Relaxed surfaces of Y2CuGe4 (Amm2)

Miller indices refer to the conventional cell with roughly a = 4.0 Å, b = 4.1 Å, c = 16.8 Å. A slab's termination, or an adsorbate's site, needn't be the most stable one. Unless it was free, the lattice is the bulk crystal's, which may come from another functional.

A (100) slab (8 Cu, 32 Ge and 16 Y atoms), relaxed in r2SCAN+rVV10:
56
Lattice="4.0483 0 0 0 16.8999 0 0 0 31.1665" pbc="T T F"
Ge 2.024 5.818 7.341
Ge 2.024 1.239 7.568
Y 0 3.457 7.644
Ge 0 6.255 8.921
Ge 0 10.64 9.414
Y 0 0.007 9.524
Y 2.024 8.321 9.62
Cu 0 13.026 9.563
Ge 2.024 14.486 9.647
Ge 2.024 2.504 9.653
Cu 2.024 4.876 9.66
Y 2.024 11.898 11.43
Ge 0 14.606 11.408
Ge 2.024 0.961 11.603
Y 0 3.58 11.636
Ge 0 9.441 11.578
Ge 2.024 6.102 11.653
Ge 0 6.17 13.367
Cu 0 13.244 13.376
Ge 2.024 2.444 13.618
Y 2.024 8.403 13.58
Ge 0 10.905 13.571
Y 0 16.863 13.571
Cu 2.024 4.783 13.729
Ge 2.024 14.596 13.74
Y 2.024 12.009 15.512
Ge 0 14.566 15.493
Ge 2.024 0.947 15.592
Ge 0 9.397 15.574
Y 0 3.559 15.654
Ge 2.024 6.116 15.673
Ge 0 6.146 17.426
Cu 0 13.233 17.438
Ge 0 10.894 17.548
Ge 2.024 2.455 17.596
Y 2.024 8.413 17.596
Y 0 16.853 17.586
Cu 2.024 4.794 17.791
Ge 2.024 14.619 17.8
Y 2.024 12.03 19.53
Ge 0 14.552 19.514
Ge 2.024 0.991 19.589
Ge 0 9.411 19.563
Y 0 3.448 19.736
Ge 2.024 6.156 19.759
Ge 0 6.037 21.52
Ge 0 10.954 21.513
Cu 0 13.326 21.506
Y 0 16.771 21.546
Cu 2.024 4.576 21.604
Y 2.024 8.457 21.643
Ge 2.024 2.19 21.752
Ge 2.024 14.705 22.245
Y 2.024 11.907 23.522
Ge 0 9.689 23.599
Ge 0 14.268 23.825

A (100) slab (4 Cu, 16 Ge and 8 Y atoms), relaxed in r2SCAN+rVV10 with the first 14 atoms held:
28
Lattice="4.0483 0 0 2.0242 8.45 0 0 0 29.1832" pbc="T T F"
Ge 2.024 0.921 11.617
Y 4.048 3.53 11.617
Ge 2.024 6.126 11.617
Ge 2.024 2.426 13.6
Cu 2.024 4.754 13.6
Ge 4.048 6.126 13.6
Y 2.024 8.415 13.6
Ge 2.024 0.921 15.583
Y 4.048 3.53 15.583
Ge 2.024 6.126 15.583
Ge 2.024 2.426 17.567
Cu 2.024 4.754 17.567
Ge 4.048 6.126 17.567
Y 2.024 8.415 17.567
Ge 2.024 5.771 7.377
Ge 2.024 1.213 7.546
Y 4.048 3.429 7.639
Ge 4.048 6.2 9.003
Y 2.024 8.379 9.503
Ge 2.024 2.442 9.646
Cu 2.024 4.819 9.678
Ge 2.024 0.985 19.56
Ge 2.024 6.109 19.607
Y 4.048 3.455 19.664
Y 2.024 8.363 21.418
Cu 2.024 4.629 21.513
Ge 4.048 6.053 21.508
Ge 2.024 2.229 21.704

A (113) slab (5 Cu, 20 Ge and 10 Y atoms), relaxed in r2SCAN+rVV10 with the first 9 atoms held:
35
Lattice="5.6677 0 0 1.3303 9.4585 0 0 0 26.4706" pbc="T T F"
Cu 1.561 1.065 11.227
Ge 5.783 7.171 12.712
Y 1.561 4.335 12.872
Ge 3.007 1.654 13.109
Ge 5.841 1.654 13.109
Y 2.949 8.156 13.208
Ge 4.395 5.189 13.301
Cu 5.783 9.25 13.758
Ge 3.007 5.898 15.243
Ge 4.541 0.035 7.567
Ge 5.908 4.012 7.93
Y 1.426 6.82 7.971
Ge 4.236 7.769 8.123
Y 1.542 1.164 8.188
Ge 2.688 4.004 8.326
Cu 4.345 2.22 8.416
Ge 2.948 8.393 10.21
Y 4.362 5.584 10.319
Ge 5.875 2.964 10.371
Ge 3.188 2.804 10.635
Y 5.752 9.41 10.64
Ge 1.523 6.439 10.802
Y 4.507 3.057 15.423
Ge 0.334 0.449 15.556
Y 5.841 6.842 15.695
Ge 3.298 0.27 15.884
Ge 1.626 3.96 15.879
Cu 2.909 8.019 16.248
Y 1.719 1.771 17.866
Ge 5.955 4.588 17.951
Y 3.152 5.611 18.169
Ge 4.437 8.489 18.217
Ge 4.459 2.778 18.462
Ge 1.939 8.558 18.51
Cu 6.062 6.833 18.576

A (001) slab (2 Cu, 8 Ge and 4 Y atoms), relaxed in r2SCAN+rVV10 with the first 5 atoms held:
14
Lattice="3.9666 0 0 0 4.0483 0 0 0 29.9109" pbc="T T F"
Cu 0 2.024 12.439
Ge 0 0 13.811
Ge 1.983 2.024 13.811
Y 0 2.024 16.1
Ge 1.983 0 17.056
Y 0 0 7.965
Ge 1.983 2.024 8.436
Ge 0 2.024 10.109
Y 1.983 0 11.213
Ge 0 0 18.58
Y 1.983 2.024 19.634
Cu 0 0 20.907
Ge 1.983 0 22.303
Ge 0 2.024 22.507

A (102) slab (8 Cu, 32 Ge and 16 Y atoms), relaxed in r2SCAN+rVV10 with the first 22 atoms held:
56
Lattice="8.0967 0 0 2.0242 9.3347 0 0 0 29.6628" pbc="T T F"
Y 2.024 8.316 12.516
Y 6.073 8.316 12.516
Y 2.024 4.247 12.796
Y 6.073 4.247 12.796
Ge 2.024 1.332 13.619
Ge 6.073 1.332 13.619
Ge 4.048 6.474 13.842
Ge 8.097 6.474 13.842
Cu 4.048 8.582 14.831
Cu 8.097 8.582 14.831
Ge 4.048 4.269 14.998
Ge 8.097 4.269 14.998
Ge 4.048 0.489 15.414
Ge 8.097 0.489 15.414
Y 2.024 6.63 16.106
Y 6.073 6.63 16.106
Y 2.024 2.561 16.387
Y 6.073 2.561 16.387
Ge 4.048 8.981 17.21
Ge 8.097 8.981 17.21
Ge 4.048 4.789 17.433
Ge 8.097 4.789 17.433
Cu 6.077 2.53 7.606
Ge 8.099 7.995 7.825
Ge 4.044 7.962 7.866
Ge 4.089 3.681 8.285
Ge 8.06 3.688 8.286
Y 4.038 0.646 8.892
Y 8.105 0.65 8.891
Y 2.036 6.009 9.132
Y 6.057 6.012 9.145
Ge 2.025 2.977 9.632
Ge 6.069 3.092 9.984
Ge 4.045 8.181 10.286
Ge 8.099 8.152 10.257
Cu 6.074 0.985 11.196
Cu 2.023 1.085 11.166
Ge 4.043 5.939 11.387
Ge 8.101 5.923 11.38
Ge 4.066 2.142 11.966
Ge 8.08 2.148 11.959
Cu 8.097 6.937 18.411
Cu 4.046 6.945 18.508
Ge 4.057 2.612 18.624
Ge 8.092 2.57 18.561
Ge 6.096 7.942 19.539
Ge 1.997 7.931 19.571
Y 1.965 4.761 19.701
Y 6.132 4.764 19.702
Y 6.076 0.788 19.944
Y 2.024 0.778 19.96
Ge 8.09 6.918 20.906
Ge 8.099 2.833 20.978
Ge 4.048 2.753 21.102
Ge 4.053 7.267 21.084
Cu 4.049 5.015 21.635

A (111) slab (4 Cu, 16 Ge and 8 Y atoms), relaxed in r2SCAN+rVV10 with the first 11 atoms held:
28
Lattice="5.6677 0 0 -1.4458 8.5679 0 0 0 25.6917" pbc="T T F"
Y 1.504 2.778 10.627
Cu 4.337 3.986 10.829
Y 4.337 7.597 11.434
Ge 1.504 8.539 11.593
Ge 0.116 5.105 12.453
Ge 2.949 5.105 12.453
Ge 1.561 1.222 13.239
Y 4.395 2.31 13.421
Cu 1.561 3.518 13.623
Y 1.561 7.128 14.229
Ge -1.273 8.071 14.387
Ge 1.648 2.105 7.597
Y 4.354 3.2 7.97
Cu 1.571 4.37 8.22
Ge 0.024 0.537 8.637
Y 1.405 8.119 8.736
Ge 3.175 5.697 9.312
Ge 0.061 5.559 9.593
Ge 4.394 1.668 10.502
Ge 3.106 4.639 15.123
Ge 0.3 4.633 15.33
Ge 4.538 0.719 16.162
Y 1.656 1.895 16.24
Cu 4.459 3.062 16.29
Y -1.092 6.592 16.917
Ge 1.453 7.947 17.302
Ge 1.981 5.499 17.54
Ge 0.196 3.944 18.018

A (013) slab (8 Cu, 32 Ge and 16 Y atoms), relaxed in r2SCAN+rVV10 with the first 20 atoms held:
56
Lattice="7.9333 0 0 0 10.4056 0 0 0 28.4499" pbc="T T F"
Ge 1.983 7.521 11.988
Ge 5.95 7.521 11.988
Ge 0 6.298 12.867
Ge 3.967 6.298 12.867
Y 0 9.478 13.074
Y 3.967 9.478 13.074
Ge 0 2.113 13.382
Ge 3.967 2.113 13.382
Cu 0 4.408 14.225
Cu 3.967 4.408 14.225
Ge 1.983 3.294 15.026
Ge 5.95 3.294 15.026
Y 1.983 6.584 15.154
Y 5.95 6.584 15.154
Ge 1.983 9.883 15.275
Ge 5.95 9.883 15.275
Ge 0 8.661 16.154
Ge 3.967 8.661 16.154
Y 0 1.435 16.361
Y 3.967 1.435 16.361
Cu 0 10.112 7.624
Ge 1.993 4.955 8.528
Ge 5.941 4.955 8.528
Ge 1.964 9.166 8.518
Ge 5.969 9.166 8.518
Y 1.934 1.741 8.77
Y 6 1.741 8.77
Ge 0 3.913 9.571
Ge 3.967 3.875 9.57
Y 0 7.048 9.784
Y 3.967 7.038 9.767
Ge 3.967 10.057 9.812
Ge 0 10.007 10.124
Cu 3.967 1.882 10.856
Cu 0 1.962 10.906
Ge 1.98 1.033 11.938
Ge 5.953 1.033 11.938
Y 1.99 4.207 11.862
Y 5.943 4.207 11.862
Ge 0 4.484 16.572
Ge 3.967 4.522 16.586
Cu 0 6.705 17.478
Cu 3.967 6.743 17.584
Y 1.914 9.087 18.419
Y 6.019 9.087 18.419
Ge 1.98 1.85 18.615
Ge 5.954 1.85 18.615
Ge 1.962 5.987 18.754
Ge 5.971 5.987 18.754
Y 0 3.934 19.352
Y 3.967 3.928 19.363
Ge 0 0.693 19.572
Ge 3.967 0.903 19.833
Ge 0 7.106 20.01
Ge 3.967 6.786 20.239
Cu 3.967 9.077 20.437

A (110) slab (8 Cu, 32 Ge and 16 Y atoms), relaxed in r2SCAN+rVV10:
56
Lattice="5.6677 0 0 0 16.8999 0 0 0 25.2165" pbc="T T F"
Ge 2.789 10.952 7.524
Ge 2.647 16.12 7.538
Ge 0.241 5.536 7.736
Ge 2.646 1.759 7.843
Y 3.129 4.791 7.841
Y 5.547 0.289 7.858
Ge 0.318 10.754 7.966
Cu 0.834 3.189 8.544
Ge 1.563 7.345 8.809
Cu 4.284 12.399 8.852
Y 1.43 13.545 8.948
Ge 4.278 14.748 8.871
Y 4.368 8.389 8.959
Ge 4.483 2.376 9.474
Ge 2.704 10.815 10.069
Cu 2.602 3.564 10.467
Ge 5.36 10.911 10.524
Y 2.75 0.156 10.618
Ge 2.752 5.966 10.567
Ge 5.568 16.162 10.576
Y 5.6 4.973 10.673
Cu 1.448 12.15 11.699
Ge 4.238 7.531 11.82
Y 1.398 8.532 11.75
Y 4.195 13.467 11.787
Ge 1.372 14.528 11.772
Ge 1.203 2.356 11.995
Ge 4.064 2.385 12.058
Ge 0.012 10.806 13.222
Ge 2.818 10.835 13.158
Y 2.687 5.018 13.429
Ge 5.51 6.078 13.445
Ge 2.644 15.981 13.396
Y 5.485 0.082 13.466
Cu 5.435 3.7 13.518
Y 1.283 13.423 14.544
Ge 1.315 7.712 14.641
Y 4.133 8.606 14.598
Ge 4.131 14.416 14.649
Ge 1.523 2.461 14.693
Cu 4.281 12.014 14.75
Ge 4.178 2.365 15.147
Ge 2.399 10.826 15.742
Y 5.452 5.095 16.269
Ge 2.605 6.298 16.346
Y 2.515 16.839 16.257
Cu 2.599 3.95 16.365
Ge 5.32 15.795 16.407
Cu 0.381 11.639 16.673
Ge 0.897 2.304 17.25
Y 1.335 8.739 17.358
Ge 4.236 10.209 17.373
Y 3.753 13.24 17.376
Ge 0.974 13.986 17.48
Ge 4.093 2.502 17.693
Ge 4.236 7.67 17.678

A (115) slab (5 Cu, 20 Ge and 10 Y atoms), relaxed in r2SCAN+rVV10 with the first 14 atoms held:
35
Lattice="5.6677 0 0 -1.5614 11.026 0 0 0 25.6612" pbc="T T F"
Ge -1.388 10.26 11.112
Ge 1.446 10.261 11.112
Cu 2.892 8.299 11.317
Y 1.561 1.899 11.497
Ge 0.116 4.695 11.993
Ge 4.395 2.631 12.111
Y 2.949 5.541 12.701
Ge 1.504 8.44 13.284
Ge 4.337 8.441 13.284
Cu 0.116 6.479 13.488
Y 4.453 0.079 13.669
Ge 3.007 2.875 14.164
Ge 1.619 0.811 14.283
Y 0.173 3.72 14.873
Ge 0.119 8.224 7.592
Ge 4.553 6.212 7.896
Y 2.835 9.146 8.393
Ge 3.134 0.891 8.935
Cu -0.012 10.108 9.034
Ge -0.064 0.91 9.061
Y 4.261 3.69 9.405
Ge 2.912 6.483 9.778
Ge 1.405 4.519 9.858
Y 0.071 7.39 10.546
Ge 4.537 6.506 15.521
Ge 1.506 6.6 15.458
Cu 2.941 4.7 15.678
Y 0.115 9.322 15.734
Ge 0.341 0.937 16.531
Ge 2.876 10.093 16.703
Y 3.155 1.902 16.947
Cu 0.315 2.994 17.61
Y 3.048 7.316 17.716
Ge 4.41 4.734 17.764
Ge 1.827 4.718 17.964
